Relaxed surfaces of Co2Al2Ge (P-3m1)

Miller indices refer to the conventional cell with roughly a = 4.0 Å, c = 4.9 Å. A slab's termination, or an adsorbate's site, needn't be the most stable one. Unless it was free, the lattice is the bulk crystal's, which may come from another functional.

A (01-11) slab (8 Al, 8 Co and 4 Ge atoms), relaxed in r2SCAN:
20
Lattice="3.9443 0 0 -1.9722 5.9787 0 0 0 24.155" pbc="T T F"
Al 1.972 3.393 7.196
Co 0 4.797 7.474
Ge 0 0.121 7.724
Co 1.972 1.221 8.402
Al 0 2.734 8.733
Al 0 5.193 9.826
Co 0 0.737 10.133
Ge 1.972 1.939 10.654
Co 0 3.175 11.235
Al 1.972 4.707 11.547
Al 0 1.148 12.608
Co 1.972 2.68 12.92
Ge 0 3.916 13.501
Co 1.972 5.118 14.022
Al 1.972 0.662 14.329
Al 1.972 3.121 15.422
Co 0 4.634 15.753
Ge 1.972 5.734 16.431
Co 1.972 1.058 16.681
Al 0 2.462 16.959

A (01-11) slab with H added as an adsorbate (16 Al, 16 Co, 8 Ge and 1 H atoms), relaxed in r2SCAN with the first 20 atoms held:
41
Lattice="1.9722 5.9787 0 -7.8887 0 0 0 0 24.155" pbc="T T F"
Al -5.917 3.393 5.946
Al -1.972 3.393 5.946
Co -3.944 4.797 6.224
Co 0 4.797 6.224
Ge -3.944 0.121 6.474
Ge 0 0.121 6.474
Co -5.917 1.221 7.152
Co -1.972 1.221 7.152
Al -3.944 2.734 7.483
Al 0 2.734 7.483
Al -3.944 5.193 8.576
Al 0 5.193 8.576
Co -3.944 0.737 8.883
Co 0 0.737 8.883
Ge -5.917 1.939 9.404
Ge -1.972 1.939 9.404
Co -3.944 3.175 9.985
Co 0 3.175 9.985
Al -5.917 4.707 10.297
Al -1.972 4.707 10.297
Al -3.943 1.149 11.361
Al 0.003 1.147 11.363
Co -5.921 2.681 11.672
Co -1.966 2.676 11.672
Ge -3.941 3.919 12.243
Ge 0 3.923 12.255
Co -5.911 5.116 12.766
Co -1.974 5.13 12.758
Al -1.969 0.648 13.074
Al -5.914 0.653 13.079
Al -1.964 3.122 14.124
Al -5.929 3.118 14.163
Co -3.934 4.602 14.512
Co -0.009 4.658 14.53
Ge -5.905 5.709 15.183
Ge -1.976 5.712 15.191
Co -5.92 1.04 15.421
Co -1.962 1.066 15.528
Al -3.955 2.434 15.679
Al 0.007 2.439 15.706
H -1.674 2.083 16.641

A (01-11) slab with H added as an adsorbate (16 Al, 16 Co, 8 Ge and 1 H atoms), relaxed in r2SCAN with the first 20 atoms held:
41
Lattice="1.9722 5.9787 0 -7.8887 0 0 0 0 24.155" pbc="T T F"
Al -5.917 3.393 5.946
Al -1.972 3.393 5.946
Co -3.944 4.797 6.224
Co 0 4.797 6.224
Ge -3.944 0.121 6.474
Ge 0 0.121 6.474
Co -5.917 1.221 7.152
Co -1.972 1.221 7.152
Al -3.944 2.734 7.483
Al 0 2.734 7.483
Al -3.944 5.193 8.576
Al 0 5.193 8.576
Co -3.944 0.737 8.883
Co 0 0.737 8.883
Ge -5.917 1.939 9.404
Ge -1.972 1.939 9.404
Co -3.944 3.175 9.985
Co 0 3.175 9.985
Al -5.917 4.707 10.297
Al -1.972 4.707 10.297
Al -3.937 1.147 11.356
Al -0.005 1.147 11.357
Co -5.919 2.679 11.668
Co -1.969 2.679 11.671
Ge -3.944 3.912 12.252
Ge 0.001 3.9 12.268
Co -5.928 5.118 12.774
Co -1.96 5.117 12.771
Al -5.916 0.665 13.062
Al -1.973 0.656 13.078
Al -5.901 3.118 14.147
Al -1.984 3.12 14.15
Co -3.942 4.649 14.507
Co 0.001 4.632 14.602
Ge -5.894 5.805 15.102
Ge -1.99 5.83 15.084
Co -5.917 1.092 15.429
Co -1.968 1.106 15.426
Al -3.945 2.501 15.732
Al 0.004 2.456 15.709
H -0.01 4.269 16.084

A (01-11) slab with N added as an adsorbate (16 Al, 16 Co, 8 Ge and 1 N atoms), relaxed in r2SCAN with the first 20 atoms held:
41
Lattice="1.9722 5.9787 0 -7.8887 0 0 0 0 24.155" pbc="T T F"
Al -5.917 3.393 5.946
Al -1.972 3.393 5.946
Co -3.944 4.797 6.224
Co 0 4.797 6.224
Ge -3.944 0.121 6.474
Ge 0 0.121 6.474
Co -5.917 1.221 7.152
Co -1.972 1.221 7.152
Al -3.944 2.734 7.483
Al 0 2.734 7.483
Al -3.944 5.193 8.576
Al 0 5.193 8.576
Co -3.944 0.737 8.883
Co 0 0.737 8.883
Ge -5.917 1.939 9.404
Ge -1.972 1.939 9.404
Co -3.944 3.175 9.985
Co 0 3.175 9.985
Al -5.917 4.707 10.297
Al -1.972 4.707 10.297
Al -3.938 1.152 11.356
Al -0.011 1.155 11.356
Co -5.924 2.673 11.702
Co -1.967 2.689 11.679
Ge -3.945 3.92 12.218
Ge -0.003 3.921 12.252
Co -5.92 5.15 12.752
Co -1.976 5.127 12.76
Al -5.92 0.651 13.059
Al -1.98 0.676 13.085
Al -5.92 3.201 14.143
Al -1.961 3.12 14.185
Co -3.922 4.606 14.45
Co -0.014 4.662 14.496
Ge -5.97 5.799 15.11
Ge -1.929 5.761 15.152
Co -5.925 0.82 15.476
Co -1.976 1.14 15.486
Al -4.002 2.59 15.843
Al 0.065 2.621 15.859
N -5.909 2.53 16.013

A (01-11) slab with N added as an adsorbate (16 Al, 16 Co, 8 Ge and 1 N atoms), relaxed in r2SCAN with the first 20 atoms held:
41
Lattice="1.9722 5.9787 0 -7.8887 0 0 0 0 24.155" pbc="T T F"
Al -5.917 3.393 5.946
Al -1.972 3.393 5.946
Co -3.944 4.797 6.224
Co 0 4.797 6.224
Ge -3.944 0.121 6.474
Ge 0 0.121 6.474
Co -5.917 1.221 7.152
Co -1.972 1.221 7.152
Al -3.944 2.734 7.483
Al 0 2.734 7.483
Al -3.944 5.193 8.576
Al 0 5.193 8.576
Co -3.944 0.737 8.883
Co 0 0.737 8.883
Ge -5.917 1.939 9.404
Ge -1.972 1.939 9.404
Co -3.944 3.175 9.985
Co 0 3.175 9.985
Al -5.917 4.707 10.297
Al -1.972 4.707 10.297
Al -3.943 1.152 11.366
Al -0.002 1.152 11.37
Co -5.923 2.673 11.665
Co -1.963 2.681 11.679
Ge -3.939 3.914 12.242
Ge -0.004 3.95 12.231
Co -5.917 5.116 12.765
Co -1.974 5.139 12.775
Al -5.923 0.621 13.075
Al -1.97 0.68 13.097
Al -5.929 3.061 14.062
Al -1.949 3.147 14.155
Co -3.917 4.597 14.516
Co -0.027 4.693 14.521
Ge -1.998 5.923 15.103
Ge -5.894 5.467 15.183
Co -6.064 1.138 15.495
Co -1.841 1.153 15.509
Al -3.963 2.471 15.688
Al 0.047 2.896 15.876
N -0.024 1.105 16.138

A (01-11) slab (12 Al, 12 Co and 6 Ge atoms), relaxed in r2SCAN:
30
Lattice="3.9443 0 0 -1.9722 5.9787 0 0 0 29.762" pbc="T T F"
Al 1.972 3.388 7.189
Co 0 4.794 7.464
Ge 0 0.114 7.728
Co 1.972 1.217 8.404
Al 0 2.732 8.727
Al 0 5.188 9.821
Co 0 0.737 10.135
Ge 1.972 1.935 10.663
Co 0 3.17 11.222
Al 1.972 4.7 11.541
Al 0 1.15 12.613
Co 1.972 2.68 12.932
Ge 0 3.904 13.486
Co 1.972 5.123 14.016
Al 1.972 0.67 14.343
Al 1.972 3.11 15.419
Co 0 4.636 15.746
Ge 1.972 5.854 16.276
Co 1.972 1.1 16.83
Al 0 2.629 17.149
Al 0 5.058 18.221
Co 0 0.609 18.54
Ge 1.972 1.844 19.099
Co 0 3.042 19.627
Al 1.972 4.57 19.941
Al 0 1.047 21.035
Co 1.972 2.563 21.358
Ge 0 3.666 22.034
Co 1.972 4.964 22.298
Al 1.972 0.391 22.573

A (10-10) slab (20 Al, 20 Co and 10 Ge atoms), relaxed in r2SCAN:
50
Lattice="4.9068 0 0 0 7.8887 0 0 0 31.0995" pbc="T T F"
Ge 0.436 0 7.123
Co 0.704 1.978 8.224
Al 3.162 1.955 8.182
Co 0.704 5.91 8.224
Al 3.162 5.933 8.182
Al 1.776 3.944 9.213
Co 4.246 3.944 9.213
Co 4.21 0 9.286
Al 1.78 0 9.368
Ge 4.884 1.969 10.436
Ge 4.885 5.92 10.437
Co 0.69 3.944 11.545
Al 3.144 3.944 11.514
Co 0.688 0 11.574
Al 3.147 0 11.606
Al 1.762 1.989 12.704
Co 4.213 1.981 12.702
Al 1.761 5.9 12.704
Co 4.212 5.908 12.702
Ge 0 3.945 13.841
Ge 4.901 -0.001 13.852
Co 0.695 1.974 14.976
Al 3.146 1.973 14.982
Co 0.695 5.914 14.976
Al 3.147 5.916 14.984
Al 1.761 0 16.117
Al 1.76 3.945 16.116
Co 4.212 3.946 16.124
Co 4.212 7.887 16.124
Ge 0.006 1.973 17.248
Ge 0 5.916 17.258
Co 0.695 3.953 18.398
Al 3.146 3.961 18.395
Co 0.693 7.88 18.398
Al 3.145 7.872 18.395
Al 1.76 1.972 19.493
Co 4.219 1.972 19.526
Al 1.763 5.917 19.585
Co 4.217 5.917 19.554
Ge 0.023 0.004 20.664
Ge 0.022 3.941 20.663
Al 3.127 1.972 21.732
Co 0.697 1.973 21.813
Co 0.661 5.917 21.887
Al 3.131 5.917 21.886
Al 1.744 0.017 22.918
Al 1.745 3.928 22.918
Co 4.203 3.951 22.875
Co 4.203 7.883 22.876
Ge 4.471 1.973 23.977

A (11-20) slab (12 Al, 12 Co and 6 Ge atoms), relaxed in r2SCAN:
30
Lattice="4.9068 0 0 0 6.8318 0 0 0 23.8808" pbc="T T F"
Ge 0 0 6.942
Al 1.779 2.299 7.022
Al 3.128 4.533 7.022
Co 4.244 2.277 7.086
Co 0.663 4.555 7.086
Co 0.709 1.13 8.984
Al 3.158 1.122 8.971
Ge 0 3.416 9
Al 1.749 5.71 8.971
Co 4.198 5.702 8.984
Ge 0 0 10.945
Al 1.767 2.274 10.953
Co 4.22 2.274 10.955
Co 0.687 4.558 10.955
Al 3.139 4.558 10.953
Co 0.687 1.142 12.926
Al 3.139 1.142 12.928
Ge 0 3.416 12.936
Al 1.767 5.69 12.928
Co 4.22 5.69 12.926
Ge 0 0 14.881
Al 1.749 2.294 14.91
Co 4.198 2.286 14.897
Co 0.709 4.546 14.897
Al 3.158 4.538 14.91
Co 0.663 1.139 16.795
Co 4.244 5.693 16.795
Al 3.128 1.117 16.859
Ge 0 3.416 16.939
Al 1.779 5.715 16.859

A (0001) slab (6 Al, 6 Co and 3 Ge atoms), relaxed in r2SCAN:
15
Lattice="3.9443 0 0 -1.9722 3.4159 0 0 0 27.3576" pbc="T T F"
Al 0 2.277 7.046
Co 1.972 1.139 8.056
Ge 0 0 8.744
Co 0 2.277 9.495
Al 1.972 1.139 10.52
Al 0 2.277 11.916
Co 1.972 1.139 12.996
Ge 0 0 13.679
Co 0 2.277 14.362
Al 1.972 1.139 15.442
Al 0 2.277 16.837
Co 1.972 1.139 17.862
Ge 0 0 18.613
Co 0 2.277 19.302
Al 1.972 1.139 20.312

A (02-21) slab (28 Al, 28 Co and 14 Ge atoms), relaxed in r2SCAN:
70
Lattice="3.9443 0 0 0 20.7824 0 0 0 25.3112" pbc="T T F"
Ge 0 0.445 6.945
Al 1.972 3.429 7.263
Al 0 13.882 7.349
Co 1.972 1.026 7.873
Co 0 4.722 7.923
Co 1.972 15.115 7.938
Co 0 11.496 8.034
Ge 1.972 5.897 8.504
Ge 0 16.312 8.526
Al 1.972 12.804 8.638
Al 0 2.442 8.665
Al 0 9.121 8.679
Al 1.972 19.496 8.702
Co 1.972 10.489 9.328
Co 0 0.059 9.365
Co 0 6.804 9.428
Co 1.972 17.177 9.439
Al 1.972 8.162 10.137
Ge 1.972 1.069 10.237
Al 0 18.541 10.188
Al 0 4.497 10.314
Ge 0 11.513 10.297
Al 1.972 14.865 10.326
Co 1.972 5.862 10.985
Co 0 16.239 11.005
Co 0 2.142 11.108
Co 1.972 12.524 11.139
Al 1.972 3.531 11.806
Ge 0 6.89 11.793
Al 0 13.928 11.846
Ge 1.972 17.26 11.818
Al 1.972 10.211 11.873
Al 0 20.605 11.885
Co 1.972 1.219 12.606
Co 0 11.595 12.643
Co 1.972 7.922 12.668
Co 0 18.298 12.705
Al 0 9.306 13.438
Al 1.972 19.694 13.426
Ge 0 2.257 13.493
Al 1.972 5.589 13.465
Ge 1.972 12.627 13.518
Al 0 15.986 13.505
Co 0 6.993 14.172
Co 1.972 17.375 14.204
Co 1.972 3.278 14.307
Co 0 13.655 14.326
Al 0 4.652 14.985
Ge 1.972 8.004 15.014
Al 1.972 15.02 14.997
Al 1.972 0.976 15.123
Ge 0 18.448 15.075
Al 0 11.355 15.175
Co 0 2.34 15.873
Co 1.972 12.713 15.883
Co 1.972 19.458 15.946
Co 0 9.028 15.983
Al 0 0.021 16.609
Al 1.972 10.396 16.632
Al 1.972 17.074 16.646
Al 0 6.713 16.673
Ge 1.972 3.205 16.785
Ge 0 13.62 16.808
Co 1.972 8.021 17.277
Co 0 4.402 17.373
Co 1.972 14.795 17.388
Co 0 18.491 17.438
Al 1.972 5.635 17.962
Al 0 16.088 18.048
Ge 1.972 19.072 18.366
